Relaxed surfaces of HgLiAl3Si3O12 (P-1)

Miller indices refer to the conventional cell with roughly a = 9.6 Å, b = 8.6 Å, c = 5.3 Å, alpha = 90.0°, beta = 108.5°, gamma = 90.0°. A slab's termination, or an adsorbate's site, needn't be the most stable one. Unless it was free, the lattice is the bulk crystal's, which may come from another functional.

A (110) slab (12 Al, 4 Hg, 4 Li, 48 O and 12 Si atoms), relaxed in r2SCAN with the first 40 atoms held:
80
Lattice="5.322 0 0 -2.0464 12.3851 0 0 0 26.4056" pbc="T T F"
Si 0.49 7.37 9.512
Al 4.288 1.241 9.572
O 2.83 5.515 9.631
O -0.84 8.316 9.685
O -0.886 11.759 9.687
O 2.828 2.2 9.763
O 0.251 2.351 9.822
O 1.816 8.317 9.803
Hg 1.217 10.659 9.941
Li -0.41 4.322 10.325
O 0.473 6.254 10.711
Si 3.207 8.464 10.683
Si 1.559 2.351 10.772
O 4.213 0.06 10.901
O 3.168 9.925 11.35
O 1.527 3.795 11.45
Al 2.216 5.46 11.351
Al -1.477 11.715 11.423
O 3.235 7.183 11.708
O 1.537 1.064 11.815
O 3.933 4.82 12.089
O 0.189 11.086 12.197
O 3.943 2.088 12.455
Al -0.421 6.554 12.482
Al 3.253 0.423 12.553
O 0.256 8.343 12.555
O 1.256 5.824 13.004
Si 3.91 3.533 13.133
Si 0.217 9.804 13.221
O 2.95 12.015 13.194
Li 0.558 1.561 13.58
Hg 2.206 7.609 13.964
O -0.103 3.533 14.083
O 2.642 3.683 14.142
O 1.607 9.951 14.102
O -1.012 6.51 14.218
O -1.058 9.952 14.22
O 2.64 0.368 14.274
Al 1.182 4.643 14.333
Si 2.933 10.898 14.392
O 0.47 5.417 5.824
O 2.058 11.487 5.799
O 1.518 8.627 5.991
O -0.029 2.533 6.152
Al 4.861 0.631 6.423
Al 1.251 6.923 6.479
Si 0.205 4.08 6.708
Si 1.851 10.101 6.654
O 1.141 0.055 6.822
O 2.819 6.41 7.12
Hg 2.052 1.811 7.631
O 1.654 4.046 7.632
O 3.221 9.915 7.567
Li 3.845 8.035 7.65
O 4.3 4.299 7.798
O 0.644 10.303 7.788
O 4.063 0.699 7.963
O 0.323 6.987 7.987
Al -0.897 11.129 8.007
Si 2.906 5.104 8.076
Si 2.564 0.778 15.828
O 1.411 5.182 15.944
Al -1.002 7.14 15.897
O 3.1 11.283 15.918
O 1.172 1.584 16.11
O 2.779 7.967 16.117
O 3.817 1.835 16.272
Hg 3.416 4.065 16.28
O 0.201 8.353 16.337
Li -0.424 10.234 16.253
O 0.604 11.857 16.784
O 4.329 5.829 17.082
Si -0.057 1.802 17.198
Si 1.571 8.168 17.25
Al 2.172 11.344 17.426
Al 0.608 5.254 17.482
O 0.174 3.35 17.755
O 1.905 9.642 17.914
O 5 0.466 18.082
O 1.364 6.783 18.105
